Relaxed structures from a DFT study of C2H5 adsorbed on Ir(211)

They can include metastable forms and reference structures, such as a clean host or a free molecule. Learned potentials proposed many of the starting structures, and made any amorphous part.

A slab (C2H5Ir72), relaxed in rev-vdW-DF2 with the first 36 atoms held:
79
Lattice="10.5678 0 0 -2.1136 10.3543 0 0 0 25" pbc="T T F"
Ir 9.511 0.863 6
Ir 7.397 2.589 6
Ir 5.284 4.314 6
Ir 3.17 6.04 6
Ir 1.057 7.766 6
Ir -1.057 9.492 6
Ir 3.523 0 6.788
Ir 1.409 1.726 6.788
Ir -0.705 3.451 6.788
Ir 7.75 5.177 6.788
Ir 5.636 6.903 6.788
Ir 3.523 8.629 6.788
Ir 5.988 0.863 7.575
Ir 3.875 2.589 7.575
Ir 1.761 4.314 7.575
Ir -0.352 6.04 7.575
Ir 8.102 7.766 7.575
Ir 5.988 9.492 7.575
Ir 0 0 8.363
Ir 8.454 1.726 8.363
Ir 6.341 3.451 8.363
Ir 4.227 5.177 8.363
Ir 2.114 6.903 8.363
Ir 0 8.629 8.363
Ir 2.466 0.863 9.151
Ir 0.352 2.589 9.151
Ir 8.806 4.314 9.151
Ir 6.693 6.04 9.151
Ir 4.579 7.766 9.151
Ir 2.466 9.492 9.151
Ir 7.045 0 9.938
Ir 4.932 1.726 9.938
Ir 2.818 3.451 9.938
Ir 0.705 5.177 9.938
Ir -1.409 6.903 9.938
Ir 7.045 8.629 9.938
Ir 9.492 0.844 10.717
Ir 7.383 2.57 10.719
Ir 5.269 4.297 10.72
Ir 3.155 6.021 10.717
Ir 1.045 7.745 10.719
Ir -1.075 9.474 10.719
Ir 1.388 1.703 11.455
Ir 9.841 3.427 11.457
Ir 7.73 5.152 11.454
Ir 5.614 6.878 11.455
Ir 3.505 8.605 11.453
Ir 1.385 10.324 11.456
Ir 5.996 0.87 12.257
Ir 3.883 2.593 12.252
Ir 1.762 4.323 12.255
Ir -0.345 6.056 12.261
Ir 8.111 7.77 12.264
Ir 6.009 9.48 12.28
Ir 0.008 0.009 13.134
Ir 8.455 1.729 13.147
Ir 6.341 3.452 13.147
Ir -0.006 8.621 13.136
Ir 4.227 5.178 13.153
Ir 2.116 6.905 13.151
Ir 2.457 0.854 13.775
Ir 0.342 2.57 13.775
Ir 8.802 4.306 13.782
Ir 6.676 6.02 13.771
Ir 4.557 7.75 13.773
Ir 2.451 9.481 13.775
Ir 4.869 1.653 14.502
Ir 2.758 3.379 14.497
Ir 0.664 5.091 14.498
Ir 9.073 6.819 14.55
Ir 6.981 8.602 14.523
Ir 4.854 10.29 14.499
H 7.684 9.108 16.265
C -1.277 7.56 16.49
H -0.404 8.232 16.482
C 8.043 8.264 16.976
H -1.045 6.684 17.117
H 7.211 7.58 17.186
H 8.217 8.886 17.875

A slab (C2H5Ir72), relaxed in rev-vdW-DF2 with the first 36 atoms held:
79
Lattice="10.5678 0 0 -2.1136 10.3543 0 0 0 25" pbc="T T F"
Ir 9.511 0.863 6
Ir 7.397 2.589 6
Ir 5.284 4.314 6
Ir 3.17 6.04 6
Ir 1.057 7.766 6
Ir -1.057 9.492 6
Ir 3.523 0 6.788
Ir 1.409 1.726 6.788
Ir -0.705 3.451 6.788
Ir 7.75 5.177 6.788
Ir 5.636 6.903 6.788
Ir 3.523 8.629 6.788
Ir 5.988 0.863 7.575
Ir 3.875 2.589 7.575
Ir 1.761 4.314 7.575
Ir -0.352 6.04 7.575
Ir 8.102 7.766 7.575
Ir 5.988 9.492 7.575
Ir 0 0 8.363
Ir 8.454 1.726 8.363
Ir 6.341 3.451 8.363
Ir 4.227 5.177 8.363
Ir 2.114 6.903 8.363
Ir 0 8.629 8.363
Ir 2.466 0.863 9.151
Ir 0.352 2.589 9.151
Ir 8.806 4.314 9.151
Ir 6.693 6.04 9.151
Ir 4.579 7.766 9.151
Ir 2.466 9.492 9.151
Ir 7.045 0 9.938
Ir 4.932 1.726 9.938
Ir 2.818 3.451 9.938
Ir 0.705 5.177 9.938
Ir -1.409 6.903 9.938
Ir 7.045 8.629 9.938
Ir 9.499 0.843 10.718
Ir 7.381 2.573 10.716
Ir 5.269 4.294 10.717
Ir 3.155 6.021 10.718
Ir 1.04 7.746 10.719
Ir -1.07 9.468 10.718
Ir 1.393 1.701 11.456
Ir 9.841 3.425 11.458
Ir 7.729 5.155 11.454
Ir 5.618 6.876 11.456
Ir 3.502 8.604 11.455
Ir 1.392 10.326 11.458
Ir 6.004 0.873 12.257
Ir 3.89 2.586 12.258
Ir 1.768 4.321 12.254
Ir -0.356 6.056 12.262
Ir 8.087 7.788 12.29
Ir 5.987 9.502 12.263
Ir 0.011 0.013 13.129
Ir 8.452 1.727 13.132
Ir 2.11 6.901 13.149
Ir 0.005 8.632 13.147
Ir 6.345 3.452 13.151
Ir 4.228 5.171 13.153
Ir 2.459 0.852 13.779
Ir 0.351 2.58 13.777
Ir 8.801 4.299 13.779
Ir 6.683 6.011 13.772
Ir 4.548 7.723 13.766
Ir 2.468 9.478 13.78
Ir 4.878 1.648 14.501
Ir 2.767 3.376 14.5
Ir 0.648 5.106 14.501
Ir 9.104 6.818 14.505
Ir 7.009 8.564 14.532
Ir 4.89 10.251 14.552
H 9.603 1.013 16.303
H 6.757 8.87 16.327
C 5.978 9.796 16.287
C 8.808 0.613 16.947
H 5.206 9.335 16.93
H 8.095 1.427 17.148
H 9.26 0.309 17.906

A slab (C2H5Ir72), relaxed in rev-vdW-DF2 with the first 36 atoms held:
79
Lattice="10.5678 0 0 -2.1136 10.3543 0 0 0 25" pbc="T T F"
Ir 9.511 0.863 6
Ir 7.397 2.589 6
Ir 5.284 4.314 6
Ir 3.17 6.04 6
Ir 1.057 7.766 6
Ir -1.057 9.492 6
Ir 3.523 0 6.788
Ir 1.409 1.726 6.788
Ir -0.705 3.451 6.788
Ir 7.75 5.177 6.788
Ir 5.636 6.903 6.788
Ir 3.523 8.629 6.788
Ir 5.988 0.863 7.575
Ir 3.875 2.589 7.575
Ir 1.761 4.314 7.575
Ir -0.352 6.04 7.575
Ir 8.102 7.766 7.575
Ir 5.988 9.492 7.575
Ir 0 0 8.363
Ir 8.454 1.726 8.363
Ir 6.341 3.451 8.363
Ir 4.227 5.177 8.363
Ir 2.114 6.903 8.363
Ir 0 8.629 8.363
Ir 2.466 0.863 9.151
Ir 0.352 2.589 9.151
Ir 8.806 4.314 9.151
Ir 6.693 6.04 9.151
Ir 4.579 7.766 9.151
Ir 2.466 9.492 9.151
Ir 7.045 0 9.938
Ir 4.932 1.726 9.938
Ir 2.818 3.451 9.938
Ir 0.705 5.177 9.938
Ir -1.409 6.903 9.938
Ir 7.045 8.629 9.938
Ir 9.495 0.847 10.718
Ir 7.382 2.568 10.718
Ir 5.269 4.295 10.718
Ir 3.154 6.02 10.719
Ir 1.043 7.743 10.719
Ir -1.069 9.472 10.718
Ir 1.386 1.699 11.459
Ir 9.843 3.429 11.454
Ir 7.731 5.15 11.455
Ir 5.616 6.879 11.454
Ir 3.506 8.601 11.457
Ir 1.393 10.329 11.457
Ir 6.003 0.861 12.258
Ir 3.881 2.594 12.254
Ir 1.759 4.329 12.262
Ir -0.369 6.061 12.29
Ir 8.1 7.775 12.262
Ir 6.004 9.502 12.255
Ir 8.458 1.728 13.15
Ir 2.122 6.906 13.147
Ir 0.012 8.64 13.129
Ir 8.452 10.353 13.137
Ir 6.342 3.446 13.155
Ir 4.225 5.175 13.15
Ir 2.466 0.854 13.778
Ir 0.348 2.574 13.779
Ir 8.796 4.289 13.773
Ir 6.663 5.997 13.765
Ir 4.582 7.752 13.778
Ir 2.459 9.482 13.779
Ir 4.882 1.651 14.5
Ir 2.761 3.38 14.501
Ir 0.651 5.093 14.505
Ir 9.13 6.841 14.534
Ir 4.881 10.275 14.501
Ir 7.002 8.528 14.555
H -1.499 7.376 16.275
C 8.073 8.069 16.292
H 8.547 9.015 16.608
H 6.797 6.468 17.052
C 7.212 7.43 17.381
H 6.374 8.094 17.637
H 7.802 7.258 18.297

A slab (C2H5Ir72), relaxed in rev-vdW-DF2 with the first 36 atoms held:
79
Lattice="10.5678 0 0 -2.1136 10.3543 0 0 0 25" pbc="T T F"
Ir 9.511 0.863 6
Ir 7.397 2.589 6
Ir 5.284 4.314 6
Ir 3.17 6.04 6
Ir 1.057 7.766 6
Ir -1.057 9.492 6
Ir 3.523 0 6.788
Ir 1.409 1.726 6.788
Ir -0.705 3.451 6.788
Ir 7.75 5.177 6.788
Ir 5.636 6.903 6.788
Ir 3.523 8.629 6.788
Ir 5.988 0.863 7.575
Ir 3.875 2.589 7.575
Ir 1.761 4.314 7.575
Ir -0.352 6.04 7.575
Ir 8.102 7.766 7.575
Ir 5.988 9.492 7.575
Ir 0 0 8.363
Ir 8.454 1.726 8.363
Ir 6.341 3.451 8.363
Ir 4.227 5.177 8.363
Ir 2.114 6.903 8.363
Ir 0 8.629 8.363
Ir 2.466 0.863 9.151
Ir 0.352 2.589 9.151
Ir 8.806 4.314 9.151
Ir 6.693 6.04 9.151
Ir 4.579 7.766 9.151
Ir 2.466 9.492 9.151
Ir 7.045 0 9.938
Ir 4.932 1.726 9.938
Ir 2.818 3.451 9.938
Ir 0.705 5.177 9.938
Ir -1.409 6.903 9.938
Ir 7.045 8.629 9.938
Ir 9.496 0.844 10.717
Ir 7.383 2.571 10.72
Ir 5.268 4.296 10.72
Ir 3.157 6.017 10.716
Ir 1.043 7.744 10.718
Ir -1.075 9.476 10.719
Ir 1.389 1.704 11.454
Ir 9.843 3.425 11.455
Ir 7.729 5.153 11.455
Ir 5.617 6.876 11.457
Ir 3.505 8.604 11.455
Ir 1.384 10.325 11.456
Ir 5.992 0.872 12.252
Ir 3.879 2.598 12.258
Ir 1.747 4.332 12.282
Ir -0.347 6.049 12.263
Ir 8.116 7.776 12.26
Ir 5.997 9.494 12.254
Ir 6.343 3.452 13.147
Ir 4.229 5.179 13.147
Ir 2.123 6.914 13.126
Ir -0.007 8.621 13.14
Ir 0.001 0.003 13.152
Ir 8.455 1.726 13.152
Ir 2.459 0.843 13.776
Ir 0.341 2.563 13.773
Ir 8.791 4.296 13.772
Ir 6.685 6.033 13.782
Ir 4.564 7.752 13.776
Ir 2.458 9.482 13.776
Ir 4.873 1.65 14.502
Ir 2.77 3.361 14.5
Ir 0.688 5.108 14.528
Ir 9.097 6.805 14.548
Ir 6.97 8.571 14.498
Ir 4.873 10.28 14.497
H 1.381 7.017 16.34
H 0.562 5.352 16.458
C -0.8 7.134 16.495
H -0.74 8.222 16.655
C 0.531 6.471 16.772
H 8.961 6.722 17.125
H 0.733 6.326 17.85

A slab (C2H5Ir72), relaxed in rev-vdW-DF2 with the first 36 atoms held:
79
Lattice="10.5678 0 0 -2.1136 10.3543 0 0 0 25" pbc="T T F"
Ir 9.511 0.863 6
Ir 7.397 2.589 6
Ir 5.284 4.314 6
Ir 3.17 6.04 6
Ir 1.057 7.766 6
Ir -1.057 9.492 6
Ir 3.523 0 6.788
Ir 1.409 1.726 6.788
Ir -0.705 3.451 6.788
Ir 7.75 5.177 6.788
Ir 5.636 6.903 6.788
Ir 3.523 8.629 6.788
Ir 5.988 0.863 7.575
Ir 3.875 2.589 7.575
Ir 1.761 4.314 7.575
Ir -0.352 6.04 7.575
Ir 8.102 7.766 7.575
Ir 5.988 9.492 7.575
Ir 0 0 8.363
Ir 8.454 1.726 8.363
Ir 6.341 3.451 8.363
Ir 4.227 5.177 8.363
Ir 2.114 6.903 8.363
Ir 0 8.629 8.363
Ir 2.466 0.863 9.151
Ir 0.352 2.589 9.151
Ir 8.806 4.314 9.151
Ir 6.693 6.04 9.151
Ir 4.579 7.766 9.151
Ir 2.466 9.492 9.151
Ir 7.045 0 9.938
Ir 4.932 1.726 9.938
Ir 2.818 3.451 9.938
Ir 0.705 5.177 9.938
Ir -1.409 6.903 9.938
Ir 7.045 8.629 9.938
Ir 9.496 0.844 10.72
Ir 7.383 2.571 10.72
Ir 5.269 4.296 10.717
Ir 3.158 6.019 10.719
Ir 1.039 7.747 10.718
Ir -1.077 9.474 10.716
Ir 1.387 1.702 11.457
Ir 9.844 3.427 11.455
Ir 7.728 5.152 11.455
Ir 5.619 6.879 11.454
Ir 3.499 8.598 11.456
Ir 1.389 10.332 11.455
Ir 5.997 0.868 12.252
Ir 3.875 2.598 12.255
Ir 1.769 4.33 12.26
Ir -0.344 6.046 12.263
Ir 8.122 7.755 12.282
Ir 5.997 9.497 12.258
Ir 0.001 0.002 13.147
Ir 8.454 1.728 13.147
Ir 2.107 6.894 13.141
Ir 0.009 8.64 13.126
Ir 6.34 3.452 13.152
Ir 4.23 5.179 13.152
Ir 2.455 0.846 13.776
Ir 0.347 2.58 13.782
Ir 8.791 4.296 13.772
Ir 6.67 6.024 13.773
Ir 4.561 7.755 13.776
Ir 2.458 9.482 13.776
Ir 4.871 1.653 14.497
Ir 2.777 3.366 14.498
Ir 0.62 5.096 14.548
Ir 9.094 6.873 14.528
Ir 6.966 8.563 14.499
Ir 4.869 10.282 14.502
H 0.253 7.935 16.332
C 0.803 5.821 16.496
H -1.215 6.799 16.456
H 1.857 6.095 16.661
C -0.112 6.994 16.768
H 0.555 4.949 17.125
H -0.294 7.17 17.845
